Relaxed structures from a DFT study of the aqueous cleavage of the Si-O bond of SiF3-OSiH3 (a cluster model of SiO2) by H3PO4 with H3O⁺; 3 further explicit waters, its parts already together

They can include metastable forms and fragments. Learned potentials proposed many of the starting structures.

The reactants' complex (3 F, 15 H, 9 O, 1 P and 2 Si atoms, charge +1, singlet), relaxed in B3LYP-D4 in a continuum of water:
30
pbc="F F F"
F 2.163 -1.376 -1.716
Si 2.219 0.176 -2.039
F 2.275 0.994 -0.677
F 3.681 0.381 -2.645
O 1.188 0.697 -3.115
Si -0.378 0.894 -3.652
O -2.143 -1.343 0.427
P -0.729 -1.423 -0.245
O 0.255 -2.021 0.819
O -0.899 -2.516 -1.368
O -0.254 -0.161 -0.865
O -0.153 1.275 2.583
O -0.709 2.194 0.324
O -2.163 -0.408 2.903
O 1.88 -0.28 1.949
H -1.066 -0.411 -3.7
H -1.087 1.861 -2.792
H -0.247 1.442 -5.02
H -2.173 -0.993 1.369
H 0.912 -1.383 1.236
H -1.24 -3.382 -1.081
H -0.375 1.726 1.653
H 0.662 0.704 2.427
H -0.914 0.644 2.779
H -0.072 2.853 0.007
H -0.546 1.374 -0.214
H -2.012 -1.107 3.563
H -2.997 0.02 3.163
H 2.438 0.173 1.292
H 2.482 -0.606 2.639

An intermediate (3 F, 15 H, 9 O, 1 P and 2 Si atoms, charge +1, singlet), relaxed in B3LYP-D4 in a continuum of water:
30
pbc="F F F"
F -1.885 -0.561 1.88
Si -1.914 0.228 0.459
F -2.693 -0.495 -0.782
F -3.333 1.013 0.898
O -1.113 1.672 0.254
Si -1.691 3.246 0.406
O 1.414 -2.043 -0.905
P 0.407 -1.85 0.265
O 1.154 -1.737 1.62
O -0.415 -3.142 0.416
O -0.427 -0.617 -0.046
O -2.389 -3.34 -1.143
O 1.498 1.679 -0.134
O 2.561 0.452 1.914
O 2.113 0.148 -2.156
H -2.794 3.481 -0.549
H -2.123 3.503 1.796
H -0.533 4.102 0.068
H 1.699 -1.219 -1.415
H 1.729 -0.916 1.758
H -1.207 -3.27 -0.251
H -2.659 -2.41 -1.26
H 0.498 1.617 -0.009
H -2.155 -3.654 -2.032
H 1.934 1.244 0.671
H 1.745 1.128 -0.949
H 3.524 0.33 1.848
H 2.408 0.899 2.765
H 3.048 0.19 -2.421
H 1.6 0.322 -2.964

The products' complex (3 F, 15 H, 9 O, 1 P and 2 Si atoms, charge +1, singlet), relaxed in B3LYP-D4 in a continuum of water:
30
pbc="F F F"
F -0.499 3.47 -0.68
Si -0.463 1.817 -0.414
F 0.075 2.046 1.106
F -2.066 1.704 -0.634
O -2.524 0.6 2.539
Si -2.48 2.127 3.237
O 1.654 -0.767 1.114
P 0.144 -0.979 0.824
O -0.093 -2.396 0.235
O -0.51 -0.935 2.221
O -0.434 0.043 -0.139
O 1.553 -0.6 -2.623
O 3.341 -1.264 -0.825
O 0.585 1.566 -1.687
O -0.242 -2.501 -2.367
H -1.193 2.171 3.958
H -3.619 2.271 4.173
H -2.557 3.174 2.194
H 2.313 -0.976 0.376
H -0.166 -2.473 -0.772
H -1.339 -0.347 2.343
H 2.287 -0.875 -1.985
H 4.137 -0.705 -0.806
H 0.849 -1.323 -2.588
H -3.276 0.351 1.977
H 3.661 -2.182 -0.858
H 0.844 2.357 -2.186
H 1.141 0.264 -2.251
H 0.003 -3.352 -2.769
H -1.127 -2.289 -2.712

An intermediate (3 F, 15 H, 9 O, 1 P and 2 Si atoms, charge +1, singlet), relaxed in B3LYP-D4 in a continuum of water:
30
pbc="F F F"
F -1.362 -1.362 -2.491
Si -0.216 -0.567 -1.668
F -0.2 0.654 -2.797
F 1.351 -0.872 -1.892
O -0.268 -1.968 -0.485
Si -1.179 -3.413 -0.538
O -1.152 1.819 1.592
P -0.515 1.863 0.187
O -1.353 2.893 -0.579
O 0.959 2.27 0.179
O -0.644 0.429 -0.405
O -0.492 -0.101 3.18
O 1.138 -1.475 1.512
O -0.692 3.421 -2.934
O 2.706 0.658 0.794
H -0.747 -4.147 0.668
H -0.83 -4.136 -1.775
H -2.613 -3.072 -0.484
H -0.884 1.064 2.226
H -1.058 3.159 -1.554
H 3.253 0.442 0.021
H -0.06 0.221 3.99
H 1.552 -2.251 1.924
H -1.271 -0.599 3.482
H 0.331 -1.809 0.376
H 0.562 -1.053 2.203
H 0.076 4.013 -2.993
H -0.372 2.548 -3.229
H 1.737 1.551 0.445
H 2.244 -0.181 1.045

An intermediate (3 F, 15 H, 9 O, 1 P and 2 Si atoms, charge +1, singlet), relaxed in B3LYP-D4 in a continuum of water:
30
pbc="F F F"
F -2.241 -1.798 1.095
Si -1.69 -0.38 0.39
F -2.633 -0.555 -0.962
F -2.814 0.566 1.184
O -0.989 1.209 -0.277
Si -1.495 2.798 0.104
O 1.807 -2.456 -0.664
P 0.344 -2.538 -0.394
O 0.067 -3.297 0.957
O -0.432 -3.426 -1.451
O -0.309 -1.148 -0.344
O 1.851 0.822 1.638
O 0.79 1.044 -2.173
O -0.586 -0.141 1.9
O 2.666 -0.064 -0.693
H -2.885 2.993 -0.344
H -1.339 2.994 1.556
H -0.56 3.649 -0.66
H 2.386 -1.059 -0.687
H -0.826 -3.122 1.322
H -0.355 -3.135 -2.377
H 1.834 1.795 1.662
H 0.992 1.899 -2.591
H 2.42 0.555 2.38
H -0.305 1.12 -1.024
H 0.499 0.461 -2.896
H 0.345 0.229 1.794
H -0.996 0.297 2.665
H 2.028 0.389 -1.33
H 2.426 0.297 0.222
